Relaxed point defects in CaIn2S4 (Cccm)

Each is one defect in a periodic cell, named by the atoms that it adds and removes. Nearby atoms may have rearranged, and its site needn't be the most stable one. Unless it was free, the lattice is the bulk crystal's, which may come from another functional.

Cd in place of one In atom (Ca8CdIn15S32, charge -1), relaxed in r2SCAN+rVV10:
56
Lattice="6.521 10.1002 0 6.521 -10.1002 0 6.521 0 -10.181" pbc="T T T"
S 11.406 -2.536 -8.315
S 8.206 2.506 -8.263
S 14.671 2.508 -8.317
S 11.406 7.566 -8.3
Ca 9.793 -5.068 -7.669
Ca 6.523 0.067 -7.69
Ca 9.76 5.012 -7.66
Ca 13.036 0.005 -7.644
S 11.397 -7.575 -6.955
S 8.163 -2.517 -6.967
S 14.659 -2.528 -6.951
S 11.449 2.53 -6.953
In 9.813 -7.907 -5.062
S 8.411 -5.749 -5.096
S 11.168 -4.351 -5.086
In 6.548 -2.84 -5.116
In 13.068 -2.841 -5.065
In 9.757 -2.207 -5.089
S 5.137 -0.697 -5.099
S 11.658 -0.696 -5.082
S 7.903 0.695 -5.09
S 14.424 0.695 -5.091
In 9.813 2.194 -5.119
In 6.507 2.853 -5.114
In 13.027 2.853 -5.069
S 8.411 4.353 -5.087
S 11.168 5.751 -5.096
In 9.756 7.894 -5.095
S 8.139 -2.528 -3.231
S 4.929 2.53 -3.23
S 11.397 2.525 -3.226
S 8.164 7.583 -3.216
Ca 9.759 -5.089 -2.522
Ca 6.515 0.006 -2.538
Ca 13.044 0.068 -2.492
Ca 9.792 5.034 -2.513
S 8.205 -7.594 -1.92
S 4.885 -2.536 -1.867
S 11.406 -2.533 -1.881
S 8.151 2.508 -1.865
Cd 6.558 -7.221 -0.001
S 4.596 -5.722 0
S 8.443 -4.315 0
In 6.491 -2.889 -0.001
In 3.275 -2.219 -0.001
In 9.832 -2.118 0
S 1.381 -0.704 0
S 7.86 -0.709 0
S 11.577 0.609 -0.001
S 5.114 0.693 -0.001
In 3.189 2.194 -0.001
In 9.793 2.227 -0.001
In 6.544 2.826 -0.001
S 4.655 4.343 -0.001
S 8.358 5.752 0
In 6.467 7.253 0

Cd in place of one In atom (Ca8CdIn15S32, charge +1), loosely relaxed in r2SCAN+rVV10:
56
Lattice="6.521 10.1002 0 6.521 -10.1002 0 6.521 0 -10.181" pbc="T T T"
S 15.159 5.7 -10.179
In 13.07 -3.221 -10.055
S 7.95 -0.705 -10.144
S 11.457 0.734 -10.136
In 15.846 1.446 -10.14
In 13.173 7.159 -10.12
S 12.718 -5.923 -9.13
S 7.788 3.046 -8.389
S 11.477 7.616 -8.352
S 11.457 -2.581 -8.292
S 14.575 2.501 -8.316
Ca 6.37 0.002 -7.668
Ca 9.827 5.197 -7.674
Ca 12.933 0.004 -7.637
Ca 9.741 -5.127 -7.537
S 8.125 -2.563 -6.973
S 14.665 -2.451 -7.008
S 11.297 2.565 -6.972
S 11.171 -7.715 -6.908
S 7.848 0.744 -5.198
In 6.369 2.868 -5.189
In 9.767 7.943 -5.168
S 8.359 -5.738 -5.082
S 11.182 -4.356 -5.121
In 6.556 -2.86 -5.067
In 13.065 -2.821 -5.138
In 9.74 -2.205 -5.135
S 5.154 -0.693 -5.062
S 11.619 -0.684 -5.079
S 14.282 0.723 -5.095
In 9.68 2.299 -5.138
In 12.947 2.903 -5.134
S 8.263 4.414 -5.149
S 11.127 5.784 -5.13
In 9.712 -7.948 -4.925
S 11.299 2.749 -3.251
S 8.195 7.61 -3.274
S 8.188 -2.493 -3.233
S 4.924 2.538 -3.204
Ca 9.567 5.134 -2.699
Ca 9.869 -5.042 -2.606
Ca 13.166 -0.168 -2.56
Ca 6.494 -0.022 -2.556
S 8.26 -7.671 -2.04
S 11.647 -2.611 -1.904
S 8.119 2.483 -1.861
S 5.014 -2.753 -1.794
Cd 6.048 -7.308 -0.984
S 8.708 -4.213 -0.11
In 9.989 -2.075 -0.147
S 11.566 0.619 -0.074
In 3.407 -2.122 -0.006
S 7.937 -0.714 -0.031
In 3.054 2.372 -0.002
In 6.461 2.813 -0.029
S 4.662 4.388 -0.001

Cd in place of one In atom (Ca8CdIn15S32, charge +3), loosely relaxed in r2SCAN+rVV10:
56
Lattice="6.521 10.1002 0 6.521 -10.1002 0 6.521 0 -10.181" pbc="T T T"
In 12.887 -2.865 -10.152
S 14.509 -0.768 -10.155
S 11.742 0.698 -10.171
S 10.99 4.308 -10.151
In 13.194 7.117 -10.151
In 9.83 -2.069 -10.115
S 7.847 -0.682 -10.092
S 17.988 0.496 -10.122
In 15.809 1.487 -10.099
In 13.017 2.964 -10.085
S 15.2 5.704 -10.137
S 12.283 -5.573 -9.396
S 14.308 -5.678 -9.13
S 11.513 7.418 -8.317
S 11.421 -2.37 -8.243
S 14.617 2.559 -8.246
Ca 6.335 -0.224 -7.557
Ca 9.721 -5.084 -7.502
Ca 12.983 0.017 -7.548
Ca 10.058 5.139 -7.41
S 11.335 -7.714 -6.958
S 14.776 -2.526 -7.001
S 8.107 -2.598 -6.893
S 11.375 2.518 -6.928
S 11.212 -4.386 -5.165
In 13.102 -2.872 -5.209
S 7.864 0.679 -5.166
S 8.334 4.303 -5.18
In 9.754 -7.987 -5.082
S 8.382 -5.799 -5.07
In 9.772 -2.226 -5.105
S 14.361 0.645 -5.097
In 9.749 2.168 -5.113
In 6.425 2.805 -5.145
In 9.767 7.889 -5.053
S 5.159 -0.75 -5.017
S 11.659 -0.728 -5.049
In 12.987 2.813 -5.035
In 6.589 -2.9 -4.938
S 11.188 5.728 -4.942
S 4.842 2.484 -3.204
S 11.313 2.572 -3.191
S 8.117 7.502 -3.245
S 8.258 -2.513 -3.145
Ca 9.92 -5.056 -2.734
Ca 9.555 5.057 -2.658
Ca 13.13 -0.22 -2.587
Ca 6.538 -0.007 -2.556
S 8.064 -7.728 -2.048
S 11.576 -2.709 -1.847
S 4.845 -2.48 -1.843
S 8.09 2.557 -1.796
Cd 5.93 -7.448 -0.83
In 3.419 2.115 -0.657
S 8.359 -4.272 -0.413
In 10.062 -2.034 -0.034

Cd in place of one In atom (Ca8CdIn15S32, atomic moments summing to 0.7 μB), relaxed in r2SCAN+rVV10:
56
Lattice="6.521 10.1002 0 6.521 -10.1002 0 6.521 0 -10.181" pbc="T T T"
S 14.94 -4.336 -10.179
In 16.33 -2.176 -10.165
S 14.417 -0.686 -10.18
S 18.145 0.707 -10.153
In 13.018 7.255 -10.179
Cd 13.107 -7.14 -10.143
S 11.42 -2.578 -8.326
S 8.208 2.481 -8.267
S 14.626 2.503 -8.312
S 11.423 7.607 -8.311
Ca 9.769 -5.077 -7.634
Ca 13.028 -0.001 -7.629
Ca 6.558 0.051 -7.64
Ca 9.758 5.016 -7.644
S 11.39 -7.571 -6.962
S 8.163 -2.518 -6.964
S 14.661 -2.522 -6.959
S 11.431 2.525 -6.96
In 9.806 -7.9 -5.066
S 8.396 -5.747 -5.102
S 11.162 -4.345 -5.07
In 6.548 -2.849 -5.109
In 13.07 -2.845 -5.075
In 9.751 -2.195 -5.083
S 5.139 -0.698 -5.097
S 11.659 -0.696 -5.087
S 7.899 0.697 -5.076
S 14.418 0.705 -5.084
In 9.809 2.19 -5.118
In 6.489 2.849 -5.105
In 13.009 2.86 -5.077
S 8.395 4.345 -5.109
S 11.159 5.753 -5.109
In 9.752 7.905 -5.1
S 8.14 -2.531 -3.224
S 4.908 2.527 -3.225
S 11.388 2.529 -3.223
S 8.161 7.581 -3.219
Ca 6.506 0 -2.551
Ca 9.759 5.036 -2.568
Ca 9.745 -5.079 -2.547
Ca 13.071 0.075 -2.527
S 8.179 -7.552 -1.91
S 4.897 -2.552 -1.867
S 11.417 -2.452 -1.854
S 8.099 2.513 -1.877
S 4.52 -5.81 -0.047
In 6.511 -2.851 -0.01
In 3.299 -2.18 -0.003
S 1.385 -0.692 -0.002
S 5.092 0.681 0
In 9.681 2.142 -0.01
In 3.187 2.199 -0.02
In 6.505 2.827 0
S 4.642 4.366 -0.009
S 8.412 5.762 -0.004

Cd in place of one In atom (Ca8CdIn15S32, charge +2, atomic moments summing to 0.7 μB), loosely relaxed in r2SCAN+rVV10:
56
Lattice="6.521 10.1002 0 6.521 -10.1002 0 6.521 0 -10.181" pbc="T T T"
S 7.89 -0.711 -10.17
S 11.612 0.694 -10.179
In 15.861 1.527 -10.16
S 13.271 -6.137 -8.78
S 11.448 -2.638 -8.358
S 11.463 7.536 -8.358
S 14.584 2.535 -8.317
S 8.197 2.645 -8.271
Ca 6.397 -0.064 -7.656
Ca 12.95 0.02 -7.606
Ca 9.844 5.145 -7.626
Ca 9.577 -5.005 -7.519
S 11.288 -7.602 -7.019
S 8.104 -2.504 -6.961
S 14.653 -2.462 -7.028
S 11.349 2.562 -6.909
In 13.033 -2.837 -5.184
In 6.404 2.871 -5.18
S 8.289 4.406 -5.175
In 9.718 7.97 -5.161
In 9.738 -7.899 -5.067
S 8.339 -5.725 -5.074
S 11.12 -4.324 -5.143
In 6.517 -2.828 -5.062
In 9.714 -2.161 -5.092
S 5.11 -0.656 -5.112
S 11.616 -0.669 -5.092
S 7.862 0.749 -5.144
S 14.339 0.722 -5.121
In 9.722 2.289 -5.073
In 12.962 2.877 -5.056
S 11.105 5.811 -5.114
S 4.883 2.556 -3.265
S 8.118 7.601 -3.288
S 8.134 -2.481 -3.216
S 11.336 2.733 -3.157
Ca 9.545 5.152 -2.72
Ca 9.818 -5.054 -2.623
Ca 13.111 -0.14 -2.595
Ca 6.465 0.042 -2.611
S 8.238 -7.672 -2.054
S 4.888 -2.6 -1.885
S 11.527 -2.623 -1.904
S 8.103 2.537 -1.867
Cd 6.148 -7.314 -0.799
S 8.442 -4.307 -0.106
In 6.509 -2.867 -0.054
In 9.92 -2.2 -0.083
In 3.166 2.187 -0.147
In 3.324 -2.148 -0.006
S 7.972 -0.708 -0.037
S 11.558 0.653 -0.033
In 6.47 2.893 -0.015
S 4.558 4.349 -0.01
S 8.574 5.69 -0.018
In 6.596 7.158 -0.007
